Relaxed point defects in PaCu4Al8 (I4/mmm)

Each is one defect in a periodic cell, named by the atoms that it adds and removes. Nearby atoms may have rearranged, and its site needn't be the most stable one. Unless it was free, the lattice is the bulk crystal's, which may come from another functional.

One interstitial H atom (Al16Cu8HPa2), relaxed in r2SCAN with the lattice free:
27
Lattice="0 -8.789 -5.0928 4.4081 -13.1835 -7.6392 0 -17.576 -0.0036" pbc="T T T"
Pa 4.378 -21.985 -12.669
Al 4.378 -32.676 -10.166
Al 4.378 -28.88 -10.163
Al 3.034 -26.407 -10.15
Al 4.378 -23.995 -10.162
H 4.378 -21.989 -10.156
Al 4.378 -19.984 -10.163
Al 3.034 -17.573 -10.176
Pa 4.378 -21.994 -7.657
Al 4.378 -27.719 -7.633
Al 1.887 -26.383 -7.618
Al 4.378 -25.048 -7.603
Al 4.378 -18.942 -7.603
Al 1.968 -17.595 -7.616
Al 4.378 -16.249 -7.63
Cu 2.174 -24.186 -6.345
Cu 2.177 -19.795 -6.349
Cu 2.174 -15.398 -6.343
Cu 2.17 -11.001 -6.337
Al 2.461 -21.989 -5.072
Al 2.379 -13.201 -5.07
Cu 2.174 -19.792 -3.799
Cu 2.17 -15.401 -3.803
Cu 2.173 -11.003 -3.797
Cu 2.177 -6.606 -3.791
Al 1.313 -13.223 -2.511
Al 1.313 -4.389 -2.536
